Relaxed structures from a DFT study of the hcp Ti(0001) / bcc Mo(110) junction

They can include metastable forms and reference structures, such as a clean host or a free molecule. Learned potentials proposed many of the starting structures, and made any amorphous part.

The stack (Mo75Ti71), relaxed in r2SCAN under constraints:
146
Lattice="7.7425 0 0 0 13.5482 0 0 0 34" pbc="T T F"
Ti 6.076 0.328 6.5
Ti 1.098 1.295 6.5
Ti 3.863 2.263 6.5
Ti 6.629 3.231 6.5
Ti 1.651 4.199 6.5
Ti 4.417 5.166 6.5
Ti 7.182 6.134 6.5
Ti 2.204 7.102 6.5
Ti 4.97 8.07 6.5
Ti 7.735 9.037 6.5
Ti 2.757 10.005 6.5
Ti 5.523 10.973 6.5
Ti 0.545 11.94 6.5
Ti 3.31 12.908 6.5
Ti 2.773 0.963 8.816
Ti 5.538 1.93 8.816
Ti 0.561 2.898 8.816
Ti 3.326 3.866 8.816
Ti 6.091 4.834 8.816
Ti 1.114 5.801 8.816
Ti 3.879 6.769 8.816
Ti 6.644 7.737 8.816
Ti 1.667 8.704 8.816
Ti 4.432 9.672 8.816
Ti 7.197 10.64 8.816
Ti 2.22 11.608 8.816
Ti 4.985 12.575 8.816
Ti 0.008 13.543 8.816
Ti 6.099 0.341 11.202
Ti 1.119 1.307 11.202
Ti 3.876 2.271 11.192
Ti 6.63 3.238 11.18
Ti 1.641 4.206 11.172
Ti 4.395 5.17 11.165
Ti 7.152 6.133 11.158
Ti 2.168 7.093 11.155
Ti 4.925 8.048 11.167
Ti 7.686 9.02 11.186
Ti 2.72 10.008 11.19
Ti 5.517 10.994 11.184
Ti 0.563 11.963 11.188
Ti 3.334 12.925 11.198
Ti 1.611 8.663 13.433
Ti 4.456 9.665 13.401
Ti 7.268 10.65 13.419
Ti 2.843 0.954 13.514
Ti 5.587 1.92 13.503
Ti 0.576 2.887 13.495
Ti 3.303 3.851 13.48
Ti 6.03 4.812 13.467
Ti 1.02 5.775 13.461
Ti 3.76 6.722 13.461
Ti 6.531 7.677 13.451
Ti 2.306 11.623 13.461
Ti 5.07 12.582 13.488
Ti 0.089 13.54 13.506
Ti 4.354 5.361 15.846
Ti 6.986 6.264 15.847
Ti 1.867 7.187 15.847
Ti 4.231 2.642 15.908
Ti 6.841 3.538 15.871
Ti 1.723 4.453 15.853
Ti 4.469 8.098 15.852
Ti 7.011 8.999 15.885
Ti 1.715 9.954 15.925
Ti 4.191 10.881 15.906
Ti 6.743 11.765 15.913
Ti 6.799 0.868 15.985
Ti 1.64 1.761 15.96
Ti 1.587 12.657 15.951
Ti 4.196 13.534 15.987
Mo 5.555 1.787 18.143
Mo 0.405 2.694 18.133
Mo 2.999 3.597 18.122
Mo 5.592 4.496 18.113
Mo 0.445 5.397 18.108
Mo 3.037 6.3 18.103
Mo 5.62 7.198 18.104
Mo 0.454 8.096 18.113
Mo 3.019 8.999 18.119
Mo 5.575 9.898 18.124
Mo 0.387 10.801 18.138
Mo 2.955 11.704 18.148
Mo 2.962 0.878 18.151
Mo 5.532 12.604 18.15
Mo 0.372 13.513 18.151
Mo 6.857 0.877 20.343
Mo 1.696 1.784 20.339
Mo 4.279 2.691 20.335
Mo 6.862 3.596 20.33
Mo 1.704 4.501 20.325
Mo 4.286 5.401 20.323
Mo 6.866 6.302 20.324
Mo 1.705 7.202 20.327
Mo 4.285 8.102 20.333
Mo 6.863 9.001 20.341
Mo 1.7 9.901 20.347
Mo 4.28 10.803 20.349
Mo 6.859 11.706 20.348
Mo 1.697 12.612 20.349
Mo 4.277 13.519 20.348
Mo 2.989 0.88 22.567
Mo 5.571 1.784 22.566
Mo 0.411 2.688 22.563
Mo 2.992 3.591 22.562
Mo 5.574 4.493 22.562
Mo 0.412 5.395 22.562
Mo 2.993 6.297 22.563
Mo 5.572 7.199 22.563
Mo 0.409 8.101 22.565
Mo 2.99 9.003 22.567
Mo 5.57 9.907 22.567
Mo 0.408 10.811 22.568
Mo 2.989 11.715 22.568
Mo 5.569 12.619 22.568
Mo 0.408 13.523 22.568
Mo 6.861 0.879 24.799
Mo 1.7 1.782 24.799
Mo 4.281 2.685 24.799
Mo 6.861 3.588 24.799
Mo 1.7 4.491 24.799
Mo 4.281 5.395 24.799
Mo 6.861 6.298 24.799
Mo 1.7 7.201 24.799
Mo 4.281 8.104 24.799
Mo 6.861 9.008 24.799
Mo 1.7 9.911 24.799
Mo 4.281 10.814 24.799
Mo 6.861 11.717 24.799
Mo 1.7 12.62 24.799
Mo 4.281 13.524 24.799
Mo 2.99 0.879 27.031
Mo 5.571 1.782 27.031
Mo 0.409 2.685 27.031
Mo 2.99 3.588 27.031
Mo 5.571 4.491 27.031
Mo 0.409 5.395 27.031
Mo 2.99 6.298 27.031
Mo 5.571 7.201 27.031
Mo 0.409 8.104 27.031
Mo 2.99 9.008 27.031
Mo 5.571 9.911 27.031
Mo 0.409 10.814 27.031
Mo 2.99 11.717 27.031
Mo 5.571 12.62 27.031
Mo 0.409 13.524 27.031

The stack (Mo75Ti70), relaxed in r2SCAN under constraints:
145
Lattice="7.7425 0 0 0 13.5482 0 0 0 34" pbc="T T F"
Ti 6.076 0.328 6.5
Ti 1.098 1.295 6.5
Ti 3.863 2.263 6.5
Ti 6.629 3.231 6.5
Ti 1.651 4.199 6.5
Ti 4.417 5.166 6.5
Ti 7.182 6.134 6.5
Ti 2.204 7.102 6.5
Ti 4.97 8.07 6.5
Ti 7.735 9.037 6.5
Ti 2.757 10.005 6.5
Ti 5.523 10.973 6.5
Ti 0.545 11.94 6.5
Ti 3.31 12.908 6.5
Ti 2.773 0.963 8.816
Ti 5.538 1.93 8.816
Ti 0.561 2.898 8.816
Ti 3.326 3.866 8.816
Ti 6.091 4.834 8.816
Ti 1.114 5.801 8.816
Ti 3.879 6.769 8.816
Ti 6.644 7.737 8.816
Ti 1.667 8.704 8.816
Ti 4.432 9.672 8.816
Ti 7.197 10.64 8.816
Ti 2.22 11.608 8.816
Ti 4.985 12.575 8.816
Ti 0.008 13.543 8.816
Ti 6.098 0.323 11.149
Ti 1.109 1.29 11.149
Ti 3.86 2.259 11.146
Ti 6.614 3.227 11.147
Ti 3.34 12.908 11.148
Ti 1.629 4.195 11.151
Ti 4.39 5.159 11.155
Ti 7.154 6.12 11.16
Ti 2.18 7.085 11.168
Ti 4.954 8.056 11.179
Ti 7.736 9.025 11.18
Ti 2.777 9.994 11.175
Ti 5.549 10.963 11.164
Ti 0.576 11.938 11.152
Ti 5.523 1.885 13.449
Ti 2.796 0.926 13.456
Ti 0.511 2.848 13.451
Ti 3.25 3.812 13.46
Ti 5.999 4.78 13.479
Ti 1.017 5.753 13.498
Ti 3.803 6.713 13.507
Ti 6.621 7.677 13.506
Ti 1.726 8.674 13.505
Ti 4.552 9.679 13.504
Ti 7.325 10.673 13.476
Ti 2.331 11.631 13.46
Ti 5.07 12.57 13.46
Ti 0.064 13.521 13.459
Ti 7.652 9.016 15.733
Ti 2.847 10.049 15.741
Ti 6.273 0.38 15.786
Ti 1.22 1.328 15.782
Ti 3.895 2.272 15.781
Ti 6.564 3.219 15.782
Ti 1.496 4.166 15.787
Ti 4.181 5.109 15.799
Ti 6.884 6.056 15.82
Ti 1.888 7.018 15.823
Ti 4.723 7.992 15.8
Ti 5.764 11.053 15.785
Ti 0.83 12.023 15.801
Ti 3.568 12.975 15.798
Mo 2.554 0.46 18.035
Mo 5.166 1.368 18.027
Mo 0.041 2.275 18.024
Mo 2.658 3.183 18.028
Mo 5.272 4.087 18.038
Mo 0.137 4.992 18.052
Mo 2.728 5.889 18.076
Mo 5.296 6.776 18.111
Mo 0.105 7.679 18.103
Mo 2.657 8.586 18.077
Mo 5.208 9.489 18.063
Mo 0.014 10.396 18.072
Mo 2.56 11.309 18.094
Mo 5.116 12.209 18.084
Mo 7.694 13.103 18.052
Mo 6.491 0.458 20.25
Mo 1.334 1.362 20.242
Mo 3.922 2.266 20.241
Mo 6.51 3.169 20.245
Mo 1.354 4.074 20.251
Mo 3.937 4.976 20.266
Mo 6.523 5.881 20.28
Mo 1.368 6.791 20.288
Mo 3.947 7.697 20.304
Mo 6.519 8.597 20.32
Mo 1.34 9.491 20.323
Mo 3.907 10.388 20.313
Mo 6.48 11.289 20.29
Mo 1.32 12.195 20.272
Mo 3.907 13.103 20.262
Mo 2.628 0.462 22.495
Mo 5.211 1.363 22.494
Mo 0.053 2.263 22.493
Mo 2.637 3.163 22.494
Mo 5.221 4.065 22.497
Mo 0.061 4.967 22.5
Mo 2.641 5.87 22.504
Mo 5.218 6.772 22.511
Mo 0.053 7.676 22.516
Mo 2.632 8.583 22.517
Mo 5.216 9.492 22.515
Mo 0.056 10.401 22.515
Mo 2.636 11.306 22.511
Mo 5.214 12.207 22.505
Mo 0.048 13.109 22.499
Mo 6.508 0.455 24.738
Mo 1.346 1.358 24.738
Mo 3.927 2.261 24.738
Mo 6.508 3.165 24.738
Mo 1.346 4.068 24.738
Mo 3.927 4.971 24.738
Mo 6.508 5.874 24.738
Mo 1.346 6.778 24.738
Mo 3.927 7.681 24.738
Mo 6.508 8.584 24.738
Mo 1.346 9.487 24.738
Mo 3.927 10.39 24.738
Mo 6.508 11.294 24.738
Mo 1.346 12.197 24.738
Mo 3.927 13.1 24.738
Mo 2.637 0.455 26.97
Mo 5.218 1.358 26.97
Mo 0.056 2.261 26.97
Mo 2.637 3.165 26.97
Mo 5.218 4.068 26.97
Mo 0.056 4.971 26.97
Mo 2.637 5.874 26.97
Mo 5.218 6.778 26.97
Mo 0.056 7.681 26.97
Mo 2.637 8.584 26.97
Mo 5.218 9.487 26.97
Mo 0.056 10.39 26.97
Mo 2.637 11.294 26.97
Mo 5.218 12.197 26.97
Mo 0.056 13.1 26.97

The stack (Mo75Ti70), relaxed in r2SCAN under constraints:
145
Lattice="7.7425 0 0 0 13.5482 0 0 0 34" pbc="T T F"
Ti 6.076 0.328 6.5
Ti 1.098 1.295 6.5
Ti 3.863 2.263 6.5
Ti 6.629 3.231 6.5
Ti 1.651 4.199 6.5
Ti 4.417 5.166 6.5
Ti 7.182 6.134 6.5
Ti 2.204 7.102 6.5
Ti 4.97 8.07 6.5
Ti 7.735 9.037 6.5
Ti 2.757 10.005 6.5
Ti 5.523 10.973 6.5
Ti 0.545 11.94 6.5
Ti 3.31 12.908 6.5
Ti 2.773 0.963 8.816
Ti 5.538 1.93 8.816
Ti 0.561 2.898 8.816
Ti 3.326 3.866 8.816
Ti 6.091 4.834 8.816
Ti 1.114 5.801 8.816
Ti 3.879 6.769 8.816
Ti 6.644 7.737 8.816
Ti 1.667 8.704 8.816
Ti 4.432 9.672 8.816
Ti 7.197 10.64 8.816
Ti 2.22 11.608 8.816
Ti 4.985 12.575 8.816
Ti 0.008 13.543 8.816
Ti 6.08 0.345 11.166
Ti 1.094 1.309 11.164
Ti 3.842 2.267 11.162
Ti 6.589 3.236 11.164
Ti 1.603 4.212 11.169
Ti 4.377 5.176 11.171
Ti 7.151 6.133 11.183
Ti 2.177 7.094 11.192
Ti 4.957 8.065 11.194
Ti 7.74 9.037 11.193
Ti 2.775 10.003 11.19
Ti 5.541 10.973 11.183
Ti 0.56 11.948 11.176
Ti 3.32 12.924 11.17
Ti 0.026 0.019 13.482
Ti 2.75 0.977 13.491
Ti 5.48 1.93 13.491
Ti 0.472 2.883 13.484
Ti 3.214 3.83 13.481
Ti 5.966 4.786 13.511
Ti 1.005 5.763 13.549
Ti 3.819 6.746 13.546
Ti 6.65 7.733 13.539
Ti 1.731 8.718 13.541
Ti 4.528 9.695 13.534
Ti 7.293 10.673 13.515
Ti 2.299 11.644 13.493
Ti 5.037 12.605 13.481
Ti 4.331 0.557 15.838
Ti 7.021 1.509 15.838
Ti 1.988 2.469 15.845
Ti 4.731 3.419 15.845
Ti 7.546 4.381 15.835
Ti 2.723 5.384 15.799
Ti 5.674 6.425 15.805
Ti 1.385 10.325 15.848
Ti 4.065 11.269 15.84
Ti 6.733 12.216 15.836
Ti 1.656 13.163 15.837
Ti 0.859 7.452 15.862
Ti 3.684 8.42 15.874
Ti 6.427 9.376 15.865
Mo 0.386 0.513 18.085
Mo 2.997 1.421 18.094
Mo 5.597 2.326 18.111
Mo 0.431 3.219 18.144
Mo 5.528 5.034 18.131
Mo 0.334 5.941 18.123
Mo 2.889 6.844 18.136
Mo 2.824 9.539 18.127
Mo 5.418 10.438 18.106
Mo 0.282 11.342 18.095
Mo 2.896 12.247 18.085
Mo 5.513 13.155 18.082
Mo 2.984 4.119 18.152
Mo 5.441 7.754 18.163
Mo 0.252 8.653 18.163
Mo 4.22 0.516 20.299
Mo 6.805 1.419 20.308
Mo 1.647 2.323 20.32
Mo 4.234 3.23 20.331
Mo 4.188 8.637 20.344
Mo 6.775 9.546 20.336
Mo 1.618 10.451 20.321
Mo 4.2 11.353 20.307
Mo 6.787 12.258 20.301
Mo 1.633 13.16 20.298
Mo 6.815 4.134 20.35
Mo 1.645 5.036 20.371
Mo 4.212 5.934 20.38
Mo 6.779 6.829 20.375
Mo 1.609 7.729 20.358
Mo 0.344 0.512 22.551
Mo 2.927 1.413 22.553
Mo 5.506 2.314 22.557
Mo 0.341 3.216 22.563
Mo 2.919 4.118 22.568
Mo 5.499 5.023 22.572
Mo 0.341 5.931 22.572
Mo 2.924 6.841 22.573
Mo 5.503 7.747 22.572
Mo 0.338 8.651 22.568
Mo 2.915 9.553 22.561
Mo 5.495 10.456 22.556
Mo 0.335 11.358 22.554
Mo 2.919 12.26 22.551
Mo 5.503 13.16 22.55
Mo 4.211 0.513 24.795
Mo 6.792 1.416 24.795
Mo 1.63 2.319 24.795
Mo 4.211 3.223 24.795
Mo 6.792 4.126 24.795
Mo 1.63 5.029 24.795
Mo 4.211 5.932 24.795
Mo 6.792 6.835 24.795
Mo 1.63 7.739 24.795
Mo 4.211 8.642 24.795
Mo 6.792 9.545 24.795
Mo 1.63 10.448 24.795
Mo 4.211 11.352 24.795
Mo 6.792 12.255 24.795
Mo 1.63 13.158 24.795
Mo 0.34 0.513 27.028
Mo 2.921 1.416 27.028
Mo 5.501 2.319 27.028
Mo 0.34 3.223 27.028
Mo 2.921 4.126 27.028
Mo 5.501 5.029 27.028
Mo 0.34 5.932 27.028
Mo 2.921 6.835 27.028
Mo 5.501 7.739 27.028
Mo 0.34 8.642 27.028
Mo 2.921 9.545 27.028
Mo 5.501 10.448 27.028
Mo 0.34 11.352 27.028
Mo 2.921 12.255 27.028
Mo 5.501 13.158 27.028

The stack (Mo75Ti71, net moment 21.1 μB), relaxed in r2SCAN under constraints:
146
Lattice="7.7425 0 0 0 13.5482 0 0 0 34" pbc="T T F"
Ti 6.076 0.328 6.5
Ti 1.098 1.295 6.5
Ti 3.863 2.263 6.5
Ti 6.629 3.231 6.5
Ti 1.651 4.199 6.5
Ti 4.417 5.166 6.5
Ti 7.182 6.134 6.5
Ti 2.204 7.102 6.5
Ti 4.97 8.07 6.5
Ti 7.735 9.037 6.5
Ti 2.757 10.005 6.5
Ti 5.523 10.973 6.5
Ti 0.545 11.94 6.5
Ti 3.31 12.908 6.5
Ti 2.773 0.963 8.816
Ti 5.538 1.93 8.816
Ti 0.561 2.898 8.816
Ti 3.326 3.866 8.816
Ti 6.091 4.834 8.816
Ti 1.114 5.801 8.816
Ti 3.879 6.769 8.816
Ti 6.644 7.737 8.816
Ti 1.667 8.704 8.816
Ti 4.432 9.672 8.816
Ti 7.197 10.64 8.816
Ti 2.22 11.608 8.816
Ti 4.985 12.575 8.816
Ti 0.008 13.543 8.816
Ti 6.099 0.334 11.227
Ti 1.119 1.313 11.222
Ti 3.883 2.277 11.211
Ti 6.64 3.236 11.204
Ti 1.644 4.202 11.196
Ti 4.398 5.169 11.192
Ti 7.158 6.132 11.18
Ti 2.175 7.088 11.179
Ti 4.93 8.04 11.193
Ti 7.682 9.013 11.211
Ti 2.717 10.006 11.213
Ti 5.52 11.002 11.206
Ti 0.574 11.967 11.212
Ti 3.345 12.918 11.224
Ti 1.606 8.649 13.447
Ti 4.457 9.657 13.415
Ti 7.276 10.65 13.439
Ti 2.841 0.949 13.526
Ti 5.586 1.919 13.52
Ti 0.575 2.892 13.526
Ti 3.301 3.85 13.507
Ti 6.034 4.806 13.493
Ti 1.027 5.769 13.485
Ti 3.766 6.722 13.493
Ti 6.534 7.669 13.485
Ti 2.319 11.613 13.483
Ti 5.079 12.576 13.525
Ti 0.09 13.544 13.525
Ti 4.228 2.638 15.927
Ti 6.844 3.541 15.909
Ti 1.726 4.453 15.888
Ti 4.365 5.36 15.879
Ti 7.001 6.266 15.876
Ti 1.877 7.179 15.886
Ti 4.457 8.1 15.898
Ti 6.984 9.03 15.905
Ti 1.734 9.948 15.92
Ti 4.247 10.845 15.938
Ti 6.765 11.772 15.941
Ti 6.787 0.877 15.99
Ti 1.623 1.761 15.979
Ti 1.591 12.661 15.967
Ti 4.203 13.519 16.011
Mo 5.596 4.494 18.147
Mo 0.449 5.397 18.141
Mo 3.042 6.299 18.14
Mo 5.629 7.199 18.142
Mo 0.462 8.102 18.149
Mo 2.962 0.873 18.183
Mo 5.553 1.785 18.176
Mo 0.405 2.69 18.17
Mo 3.001 3.594 18.155
Mo 3.024 8.999 18.159
Mo 5.583 9.9 18.166
Mo 0.395 10.805 18.175
Mo 2.961 11.7 18.184
Mo 5.537 12.606 18.187
Mo 0.374 13.515 18.188
Mo 6.86 0.877 20.382
Mo 1.7 1.783 20.376
Mo 4.282 2.689 20.37
Mo 6.866 3.595 20.365
Mo 1.707 4.499 20.361
Mo 4.29 5.4 20.358
Mo 6.871 6.301 20.36
Mo 1.709 7.201 20.365
Mo 4.289 8.101 20.372
Mo 6.868 9.001 20.378
Mo 1.704 9.902 20.386
Mo 4.284 10.804 20.388
Mo 6.864 11.707 20.388
Mo 1.701 12.613 20.388
Mo 4.28 13.518 20.385
Mo 2.993 0.88 22.605
Mo 5.575 1.784 22.602
Mo 0.415 2.687 22.6
Mo 2.997 3.59 22.599
Mo 5.578 4.492 22.598
Mo 0.416 5.394 22.599
Mo 2.996 6.296 22.599
Mo 5.577 7.198 22.601
Mo 0.414 8.1 22.603
Mo 2.994 9.002 22.604
Mo 5.574 9.906 22.605
Mo 0.412 10.81 22.606
Mo 2.993 11.715 22.606
Mo 5.573 12.619 22.606
Mo 0.412 13.523 22.606
Mo 6.865 0.878 24.837
Mo 1.704 1.781 24.837
Mo 4.284 2.684 24.837
Mo 6.865 3.587 24.837
Mo 1.704 4.491 24.837
Mo 4.284 5.394 24.837
Mo 6.865 6.297 24.837
Mo 1.704 7.2 24.837
Mo 4.284 8.103 24.837
Mo 6.865 9.007 24.837
Mo 1.704 9.91 24.837
Mo 4.284 10.813 24.837
Mo 6.865 11.716 24.837
Mo 1.704 12.62 24.837
Mo 4.284 13.523 24.837
Mo 2.994 0.878 27.069
Mo 5.575 1.781 27.069
Mo 0.413 2.684 27.069
Mo 2.994 3.587 27.069
Mo 5.575 4.491 27.069
Mo 0.413 5.394 27.069
Mo 2.994 6.297 27.069
Mo 5.575 7.2 27.069
Mo 0.413 8.103 27.069
Mo 2.994 9.007 27.069
Mo 5.575 9.91 27.069
Mo 0.413 10.813 27.069
Mo 2.994 11.716 27.069
Mo 5.575 12.62 27.069
Mo 0.413 13.523 27.069

One of the parted halves (Ti70), relaxed in r2SCAN with the first 28 atoms held:
70
Lattice="7.7425 0 0 0 13.5482 0 0 0 34" pbc="T T F"
Ti 6.076 0.328 6.5
Ti 1.098 1.295 6.5
Ti 3.863 2.263 6.5
Ti 6.629 3.231 6.5
Ti 1.651 4.199 6.5
Ti 4.417 5.166 6.5
Ti 7.182 6.134 6.5
Ti 2.204 7.102 6.5
Ti 4.97 8.07 6.5
Ti 7.735 9.037 6.5
Ti 2.757 10.005 6.5
Ti 5.523 10.973 6.5
Ti 0.545 11.94 6.5
Ti 3.31 12.908 6.5
Ti 2.773 0.963 8.816
Ti 5.538 1.93 8.816
Ti 0.561 2.898 8.816
Ti 3.326 3.866 8.816
Ti 6.091 4.834 8.816
Ti 1.114 5.801 8.816
Ti 3.879 6.769 8.816
Ti 6.644 7.737 8.816
Ti 1.667 8.704 8.816
Ti 4.432 9.672 8.816
Ti 7.197 10.64 8.816
Ti 2.22 11.608 8.816
Ti 4.985 12.575 8.816
Ti 0.008 13.543 8.816
Ti 6.067 0.333 11.144
Ti 1.092 1.3 11.144
Ti 3.857 2.267 11.144
Ti 6.621 3.234 11.144
Ti 1.643 4.203 11.144
Ti 4.409 5.172 11.144
Ti 7.176 6.139 11.144
Ti 2.198 7.105 11.144
Ti 4.961 8.073 11.143
Ti 7.727 9.043 11.144
Ti 2.751 10.01 11.144
Ti 5.517 10.976 11.144
Ti 0.537 11.943 11.143
Ti 3.302 12.912 11.144
Ti 2.783 0.964 13.524
Ti 5.543 1.932 13.526
Ti 0.563 2.9 13.523
Ti 3.33 3.862 13.522
Ti 6.097 4.833 13.522
Ti 1.123 5.801 13.525
Ti 3.882 6.773 13.527
Ti 6.646 7.738 13.522
Ti 1.669 8.699 13.521
Ti 4.441 9.671 13.523
Ti 7.206 10.643 13.529
Ti 2.22 11.613 13.524
Ti 4.986 12.571 13.522
Ti 0.012 13.538 13.522
Ti 6.078 0.326 15.675
Ti 1.101 1.296 15.673
Ti 3.866 2.266 15.685
Ti 6.631 3.235 15.682
Ti 1.656 4.199 15.68
Ti 4.419 5.167 15.676
Ti 7.185 6.137 15.677
Ti 2.206 7.104 15.686
Ti 4.973 8.072 15.683
Ti 7.738 9.037 15.68
Ti 2.759 10.007 15.67
Ti 5.525 10.974 15.682
Ti 0.548 11.945 15.689
Ti 3.313 12.91 15.682

One of the parted halves (Ti70, net moment 35.5 μB), relaxed in r2SCAN with the first 28 atoms held:
70
Lattice="7.7425 0 0 0 13.5482 0 0 0 34" pbc="T T F"
Ti 6.076 0.328 6.5
Ti 1.098 1.295 6.5
Ti 3.863 2.263 6.5
Ti 6.629 3.231 6.5
Ti 1.651 4.199 6.5
Ti 4.417 5.166 6.5
Ti 7.182 6.134 6.5
Ti 2.204 7.102 6.5
Ti 4.97 8.07 6.5
Ti 7.735 9.037 6.5
Ti 2.757 10.005 6.5
Ti 5.523 10.973 6.5
Ti 0.545 11.94 6.5
Ti 3.31 12.908 6.5
Ti 2.773 0.963 8.816
Ti 5.538 1.93 8.816
Ti 0.561 2.898 8.816
Ti 3.326 3.866 8.816
Ti 6.091 4.834 8.816
Ti 1.114 5.801 8.816
Ti 3.879 6.769 8.816
Ti 6.644 7.737 8.816
Ti 1.667 8.704 8.816
Ti 4.432 9.672 8.816
Ti 7.197 10.64 8.816
Ti 2.22 11.608 8.816
Ti 4.985 12.575 8.816
Ti 0.008 13.543 8.816
Ti 6.074 0.329 11.164
Ti 1.097 1.297 11.164
Ti 3.862 2.264 11.164
Ti 6.627 3.232 11.164
Ti 1.649 4.2 11.165
Ti 4.415 5.168 11.164
Ti 7.18 6.135 11.164
Ti 2.202 7.103 11.164
Ti 4.968 8.071 11.164
Ti 7.733 9.039 11.164
Ti 2.756 10.006 11.164
Ti 5.521 10.974 11.164
Ti 0.543 11.942 11.164
Ti 3.309 12.909 11.164
Ti 2.777 0.96 13.557
Ti 5.541 1.93 13.557
Ti 0.562 2.898 13.556
Ti 3.327 3.862 13.556
Ti 6.093 4.83 13.557
Ti 1.119 5.8 13.557
Ti 3.88 6.769 13.556
Ti 6.645 7.735 13.556
Ti 1.668 8.7 13.557
Ti 4.436 9.67 13.556
Ti 7.201 10.639 13.557
Ti 2.221 11.608 13.556
Ti 4.986 12.572 13.557
Ti 0.009 13.54 13.556
Ti 6.073 0.329 15.759
Ti 1.097 1.297 15.758
Ti 3.863 2.265 15.761
Ti 6.627 3.231 15.762
Ti 1.649 4.199 15.76
Ti 4.414 5.168 15.759
Ti 7.181 6.136 15.759
Ti 2.204 7.103 15.762
Ti 4.967 8.07 15.761
Ti 7.733 9.038 15.76
Ti 2.756 10.007 15.758
Ti 5.522 10.974 15.761
Ti 0.544 11.942 15.762
Ti 3.309 12.909 15.762

One of the parted halves (Mo75), relaxed in r2SCAN with the first 30 atoms held:
75
Lattice="7.7425 0 0 0 13.5482 0 0 0 34" pbc="T T F"
Mo 6.865 0.878 24.837
Mo 1.704 1.781 24.837
Mo 4.284 2.684 24.837
Mo 6.865 3.587 24.837
Mo 1.704 4.491 24.837
Mo 4.284 5.394 24.837
Mo 6.865 6.297 24.837
Mo 1.704 7.2 24.837
Mo 4.284 8.103 24.837
Mo 6.865 9.007 24.837
Mo 1.704 9.91 24.837
Mo 4.284 10.813 24.837
Mo 6.865 11.716 24.837
Mo 1.704 12.62 24.837
Mo 4.284 13.523 24.837
Mo 2.994 0.878 27.069
Mo 5.575 1.781 27.069
Mo 0.413 2.684 27.069
Mo 2.994 3.587 27.069
Mo 5.575 4.491 27.069
Mo 0.413 5.394 27.069
Mo 2.994 6.297 27.069
Mo 5.575 7.2 27.069
Mo 0.413 8.103 27.069
Mo 2.994 9.007 27.069
Mo 5.575 9.91 27.069
Mo 0.413 10.813 27.069
Mo 2.994 11.716 27.069
Mo 5.575 12.62 27.069
Mo 0.413 13.523 27.069
Mo 2.994 0.878 18.234
Mo 5.574 1.782 18.233
Mo 0.412 2.685 18.234
Mo 2.993 3.588 18.234
Mo 5.575 4.491 18.234
Mo 0.414 5.394 18.233
Mo 2.994 6.297 18.234
Mo 5.574 7.201 18.233
Mo 0.413 8.104 18.234
Mo 2.994 9.007 18.234
Mo 5.575 9.91 18.233
Mo 0.413 10.813 18.234
Mo 2.994 11.717 18.234
Mo 5.574 12.621 18.234
Mo 0.413 13.523 18.234
Mo 6.865 0.878 20.36
Mo 1.704 1.781 20.36
Mo 4.284 2.684 20.36
Mo 6.865 3.588 20.36
Mo 1.703 4.491 20.36
Mo 4.284 5.394 20.36
Mo 6.865 6.297 20.36
Mo 1.703 7.201 20.36
Mo 4.284 8.104 20.36
Mo 6.865 9.007 20.36
Mo 1.703 9.91 20.36
Mo 4.284 10.813 20.36
Mo 6.865 11.717 20.36
Mo 1.703 12.62 20.36
Mo 4.284 13.523 20.36
Mo 2.994 0.878 22.604
Mo 5.575 1.781 22.604
Mo 0.413 2.684 22.604
Mo 2.994 3.588 22.604
Mo 5.575 4.491 22.604
Mo 0.413 5.394 22.604
Mo 2.994 6.297 22.604
Mo 5.575 7.2 22.604
Mo 0.413 8.104 22.604
Mo 2.994 9.007 22.604
Mo 5.575 9.91 22.604
Mo 0.413 10.813 22.604
Mo 2.994 11.716 22.604
Mo 5.575 12.62 22.604
Mo 0.413 13.523 22.604
